Relaxed surfaces of Sc2CoAl3 (P63/mmc)

Miller indices refer to the conventional cell with roughly a = 5.3 Å, c = 8.5 Å. A slab's termination, or an adsorbate's site, needn't be the most stable one. Unless it was free, the lattice is the bulk crystal's, which may come from another functional.

A (10-10) slab (18 Al, 6 Co and 12 Sc atoms, net moment 1.1 μB), relaxed in r2SCAN:
36
Lattice="5.2678 0 0 0 8.2381 0 0 0 27.0654" pbc="T T F"
Al 2.634 6.179 7.358
Sc 0 4.605 7.527
Sc 0 7.752 7.527
Al 1.33 2.06 8.232
Al 3.938 2.06 8.232
Co 2.634 0.029 9.037
Co 2.634 4.09 9.037
Al 1.342 6.179 9.658
Al 3.926 6.179 9.658
Sc 0 0.463 10.517
Al 2.634 2.06 10.49
Sc 0 3.656 10.517
Sc 2.634 4.584 12
Al 0 6.179 12.022
Sc 2.634 7.773 12
Al 1.297 2.06 12.803
Al 3.971 2.06 12.803
Co 0 0 13.533
Co 0 4.119 13.533
Al 1.297 6.179 14.263
Al 3.971 6.179 14.263
Al 0 2.06 15.043
Sc 2.634 0.465 15.066
Sc 2.634 3.654 15.066
Sc 0 4.582 16.549
Sc 0 7.775 16.549
Al 2.634 6.179 16.575
Al 1.342 2.06 17.407
Al 3.926 2.06 17.407
Co 2.634 4.148 18.028
Co 2.634 8.209 18.028
Al 1.33 6.179 18.833
Al 3.938 6.179 18.833
Sc 0 0.486 19.538
Sc 0 3.633 19.538
Al 2.634 2.06 19.707

A (21-30) slab (36 Al, 12 Co and 24 Sc atoms, net moment 0.5 μB), relaxed in r2SCAN:
72
Lattice="8.2381 0 0 0 13.9372 0 0 0 26.3519" pbc="T T F"
Al 6.179 10.712 7.67
Al 2.06 9.047 7.933
Sc 4.588 13.013 8.472
Sc 7.769 13.013 8.472
Al 2.06 11.485 8.688
Al 6.179 1.491 9.068
Al 6.179 8.635 9.185
Co 0.001 10.074 9.19
Co 4.118 10.074 9.19
Sc 0.466 7.181 9.457
Sc 3.653 7.181 9.457
Al 2.06 13.936 9.523
Sc 4.585 3.819 9.976
Sc 7.773 3.819 9.976
Al 6.179 11.015 10.191
Al 2.06 2.414 10.327
Al 2.06 9.568 10.445
Al 6.179 6.394 10.639
Co 0.031 0.964 10.681
Co 4.088 0.964 10.681
Al 2.06 5.014 10.888
Al 6.179 13.513 10.928
Sc 0.451 11.958 11.297
Sc 3.668 11.958 11.297
Al 6.179 1.995 11.648
Sc 4.578 9.019 11.763
Sc 7.779 9.019 11.763
Al 2.06 7.442 11.998
Al 2.06 0.475 12.077
Co 0.002 5.962 12.136
Co 4.118 5.962 12.136
Al 6.179 4.504 12.46
Sc 0.466 2.953 12.815
Sc 3.653 2.953 12.815
Al 6.179 11.523 12.815
Al 2.06 9.967 13.089
Al 6.179 6.956 13.263
Sc 4.585 0.034 13.537
Sc 7.772 0.034 13.537
Al 2.06 5.401 13.536
Al 2.06 12.42 13.892
Co 4.121 10.962 14.216
Co 8.237 10.962 14.216
Al 6.179 2.511 14.275
Al 6.179 9.482 14.354
Sc 0.459 7.904 14.589
Sc 3.66 7.904 14.589
Al 2.06 0.991 14.704
Sc 4.57 4.966 15.055
Sc 7.787 4.966 15.055
Al 2.06 3.411 15.424
Al 6.179 11.91 15.463
Co 4.15 2.023 15.671
Co 8.207 2.023 15.671
Al 2.06 10.53 15.713
Al 6.179 7.355 15.907
Al 6.179 0.573 16.025
Al 2.06 5.908 16.161
Sc 0.465 13.104 16.376
Sc 3.654 13.104 16.376
Al 6.179 2.988 16.829
Sc 4.585 9.742 16.895
Sc 7.772 9.742 16.895
Co 4.12 6.85 17.162
Co 8.237 6.85 17.162
Al 2.06 8.288 17.167
Al 2.06 1.496 17.284
Al 6.179 5.438 17.664
Sc 0.469 3.91 17.88
Sc 3.65 3.91 17.88
Al 6.179 7.876 18.419
Al 2.06 6.211 18.682

A (11-20) slab (24 Al, 8 Co and 16 Sc atoms, net moment 0.7 μB), relaxed in r2SCAN:
48
Lattice="8.2381 0 0 0 9.1241 0 0 0 25.3959" pbc="T T F"
Al 6.179 0.814 7.618
Al 2.06 8.31 7.618
Al 2.06 1.443 8.808
Sc 4.586 2.901 8.812
Sc 7.771 2.901 8.812
Sc 0.467 6.223 8.812
Sc 3.652 6.223 8.812
Al 6.179 7.681 8.808
Co 0 0 9.034
Co 4.119 0 9.034
Al 2.06 3.86 9.881
Al 6.179 5.264 9.881
Al 6.179 0.744 10.186
Al 2.06 8.38 10.186
Co 0 4.562 11.26
Co 4.119 4.562 11.26
Sc 0.463 1.493 11.404
Sc 3.656 1.493 11.404
Al 6.179 3.079 11.375
Al 2.06 6.045 11.375
Sc 4.582 7.631 11.404
Sc 7.775 7.631 11.404
Al 2.06 3.772 12.55
Al 6.179 5.352 12.55
Al 6.179 0.79 12.846
Al 2.06 8.334 12.846
Al 2.06 1.483 14.021
Sc 4.582 3.069 13.992
Sc 7.775 3.069 13.992
Sc 0.463 6.055 13.992
Sc 3.656 6.055 13.992
Al 6.179 7.641 14.021
Co 0 0 14.136
Co 4.119 0 14.136
Al 2.06 3.818 15.21
Al 6.179 5.306 15.21
Al 6.179 0.702 15.515
Al 2.06 8.422 15.515
Co 0 4.562 16.362
Co 4.119 4.562 16.362
Sc 0.467 1.661 16.584
Sc 3.652 1.661 16.584
Al 6.179 3.119 16.588
Al 2.06 6.005 16.588
Sc 4.586 7.463 16.584
Sc 7.771 7.463 16.584
Al 2.06 3.748 17.778
Al 6.179 5.376 17.778

A (20-21) slab (30 Al, 10 Co and 20 Sc atoms, net moment 0.8 μB), relaxed in r2SCAN with the first 20 atoms held:
60
Lattice="5.2678 0 0 2.6339 17.0962 0 0 0 25.4011" pbc="T T F"
Co 5.268 15.879 10.747
Al 3.971 13.694 10.92
Al 6.565 13.694 10.92
Al 2.634 5.137 10.953
Sc 2.634 11.056 10.99
Sc 5.268 6.68 11.356
Co 2.634 2.752 11.847
Sc 2.634 15.921 12.337
Al 2.634 0.368 12.74
Sc 5.268 11.545 12.703
Al 3.931 8.907 12.774
Al 6.605 8.907 12.774
Co 2.634 6.722 12.946
Al 1.337 4.537 13.118
Al 3.931 4.537 13.118
Sc 5.268 1.899 13.188
Al 2.634 13.076 13.151
Sc 5.268 14.619 13.555
Co 2.634 10.692 14.045
Sc 5.268 6.764 14.535
Co 5.268 3.82 7.997
Sc 5.268 16.962 8.145
Al 5.268 1.407 8.201
Al 3.978 10.044 8.413
Al 6.558 10.044 8.413
Sc 2.634 12.69 8.378
Al 1.288 5.805 8.644
Al 3.98 5.805 8.644
Al 5.268 14.183 8.635
Sc 2.634 3.108 8.805
Co 5.268 7.879 8.966
Sc 2.634 15.737 9.237
Co 5.268 11.88 9.71
Sc 2.634 7.951 10.078
Sc 5.268 3.59 10.462
Al 1.328 0.95 10.565
Al 3.94 0.95 10.565
Al 5.268 9.578 10.61
Sc 2.634 2.393 14.869
Al 2.634 8.329 14.965
Al 3.922 16.846 15.022
Al 6.614 16.846 15.022
Co 2.634 14.651 15.162
Al 5.268 3.867 15.29
Al 3.948 12.481 15.326
Al 6.587 12.481 15.326
Sc 5.268 9.854 15.393
Sc 2.634 5.463 15.814
Co 5.268 1.566 16.207
Sc 5.268 14.816 16.677
Co 5.268 5.573 16.948
Sc 2.634 10.351 17.046
Al 1.294 7.662 17.213
Al 3.974 7.662 17.213
Al 2.634 16.338 17.305
Sc 2.634 0.766 17.529
Al 1.29 3.392 17.492
Al 3.978 3.392 17.492
Al 5.268 11.97 17.65
Sc 2.634 13.533 17.727
